Relaxed structures: Rh(111) on LiTaO3(10−10) (lithium niobate structure)

The metal film is strained to fit the substrate, and the learned potential PET-MAD placed it. DFT then relaxed the substrate's upper half and the film's two nearest planes, with the rest of the film rigid.

The substrate's slab alone (12 Li, 36 O and 12 Ta atoms), relaxed in r2SCAN+rVV10:
60
Lattice="-1.7823 4.7951 0 -12.9007 -4.7951 0 0 0 28.2256" pbc="T T F"
O -6.363 -1.895 5.5
O -14.288 -0.325 5.5
Li -4.537 -1.643 6.149
Li -12.741 0.679 6.149
O -10.917 -2.257 6.429
O -5.072 1.772 6.428
O -9.426 0.166 6.499
O -2.361 0.91 6.499
Ta -0.813 -0.091 6.781
Ta -8.908 1.935 6.781
Ta -10.369 -1.19 7.727
Ta -3.961 1.321 7.727
O -8.408 -1.944 7.792
O -2.968 3.173 7.793
O -12.737 -3.861 8.012
O -4.291 -0.567 7.999
O -11.852 0.025 8
O -7.499 1.798 8.011
Li -7.583 -0.162 8.21
Li -1.18 2.362 8.211
O -10.741 -2.365 9.244
O -5.011 1.967 9.244
O -9.138 0.026 9.415
O -2.234 1.204 9.415
Ta -11.43 -4.249 9.463
Li -8.635 -3.21 9.463
Ta -4.98 -1.851 9.463
Li -2.185 -0.812 9.463
O -13.529 -1.327 9.662
O -6.443 -0.639 9.662
O -12.709 -3.586 10.747
Li -11.621 -1.556 10.656
Li -5.148 0.781 10.656
O -7.297 1.607 10.747
O -3.984 -0.784 10.821
O -11.761 0.39 10.821
Ta -8.058 -0.265 10.88
Ta -1.606 2.13 10.881
O -8.454 -2.149 11.057
O -3.137 3.298 11.057
O -13.642 -1.357 12.331
O -6.548 -0.691 12.331
O -9.202 0.368 12.345
O -2.06 0.903 12.345
O -10.871 -2.37 12.428
O -5.112 1.886 12.43
Ta -9.126 -3.371 12.496
Ta -4.444 3.785 12.496
Li -0.195 0.138 13.194
Li -8.286 2.164 13.192
Ta -12.226 -1.644 13.455
Ta -5.664 0.452 13.455
O -8.38 -2.292 13.76
O -3.172 3.456 13.759
O -4.081 -0.505 13.857
O -11.653 0.113 13.855
Li -8.45 -0.434 14.064
Li -2.014 2.002 14.063
O -12.972 -2.931 14.502
O -7.069 0.938 14.503

The substrate's slab alone (12 Li, 36 O and 12 Ta atoms), relaxed in r2SCAN+rVV10:
60
Lattice="-1.7823 4.7951 0 -12.9007 -4.7951 0 0 0 28.2256" pbc="T T F"
O -6.363 -1.895 5.5
O -14.288 -0.325 5.5
Li -4.537 -1.643 6.149
Li -12.741 0.679 6.149
O -10.917 -2.257 6.429
O -5.072 1.772 6.428
O -9.426 0.166 6.499
O -2.361 0.91 6.499
Ta -0.813 -0.091 6.781
Ta -8.908 1.935 6.781
Ta -10.369 -1.19 7.727
Ta -3.961 1.321 7.727
O -8.408 -1.944 7.792
O -2.968 3.173 7.793
O -12.737 -3.861 8.012
O -4.291 -0.567 7.999
O -11.852 0.025 8
O -7.499 1.798 8.011
Li -7.583 -0.162 8.21
Li -1.18 2.362 8.211
O -10.741 -2.365 9.244
O -5.011 1.967 9.244
O -9.138 0.026 9.415
O -2.234 1.204 9.415
Ta -11.43 -4.249 9.463
Li -8.635 -3.21 9.463
Ta -4.98 -1.851 9.463
Li -2.185 -0.812 9.463
O -13.529 -1.327 9.662
O -6.443 -0.639 9.662
Li -11.674 -1.57 10.706
Li -5.192 0.761 10.702
O -12.727 -3.632 10.765
O -3.986 -0.806 10.825
O -11.777 0.404 10.825
O -7.34 1.631 10.765
Ta -8.08 -0.275 10.891
Ta -1.63 2.123 10.891
O -8.395 -2.165 11.079
O -3.101 3.35 11.079
O -13.569 -1.419 12.306
O -6.535 -0.599 12.305
Li -0.165 -0.029 12.294
O -9.207 0.374 12.329
O -2.063 0.898 12.33
Li -8.379 2.31 12.291
Ta -9.159 -3.37 12.561
O -10.934 -2.487 12.559
O -5.217 1.925 12.55
Ta -4.467 3.762 12.56
Ta -12.238 -1.608 13.565
Ta -5.648 0.413 13.561
O -8.404 -2.233 13.729
O -3.15 3.402 13.729
O -4.016 -0.463 13.916
O -11.562 0.115 13.915
Li -8.424 -0.396 14.187
Li -1.97 1.998 14.19
O -13.037 -2.606 14.806
O -6.907 0.662 14.798

The strained film alone (48 Rh atoms), relaxed in r2SCAN+rVV10:
48
Lattice="-1.7823 4.7951 0 -12.9007 -4.7951 0 0 0 28.2256" pbc="T T F"
Rh -12.559 -4.322 17.052
Rh -8.259 -2.724 17.052
Rh -10.854 -2.324 17.052
Rh -13.45 -1.925 17.052
Rh -3.959 -1.126 17.052
Rh -6.554 -0.726 17.052
Rh -9.15 -0.326 17.052
Rh -11.746 0.073 17.052
Rh -2.254 0.872 17.052
Rh -4.85 1.272 17.052
Rh -7.445 1.672 17.052
Rh -3.145 3.27 17.052
Rh -11.149 -3.8 19.254
Rh -6.849 -2.201 19.254
Rh -9.444 -1.802 19.254
Rh -12.04 -1.402 19.254
Rh -2.549 -0.603 19.254
Rh -5.144 -0.204 19.254
Rh -7.74 0.196 19.254
Rh -10.336 0.596 19.254
Rh -0.844 1.395 19.254
Rh -3.44 1.794 19.254
Rh -6.035 2.194 19.254
Rh -1.735 3.793 19.254
Rh -9.738 -3.274 21.447
Rh -12.334 -2.875 21.447
Rh -5.438 -1.676 21.447
Rh -8.033 -1.276 21.447
Rh -10.629 -0.877 21.447
Rh -13.225 -0.477 21.447
Rh -1.137 -0.078 21.447
Rh -3.733 0.322 21.447
Rh -6.329 0.722 21.447
Rh -8.924 1.121 21.447
Rh -2.029 2.32 21.447
Rh -4.624 2.72 21.447
Rh -12.605 -4.34 23.635
Rh -8.304 -2.741 23.635
Rh -10.9 -2.342 23.635
Rh -13.496 -1.942 23.635
Rh -4.004 -1.143 23.635
Rh -6.6 -0.743 23.635
Rh -9.196 -0.344 23.635
Rh -11.791 0.056 23.635
Rh -2.3 0.855 23.635
Rh -4.895 1.255 23.635
Rh -7.491 1.654 23.635
Rh -3.191 3.253 23.635
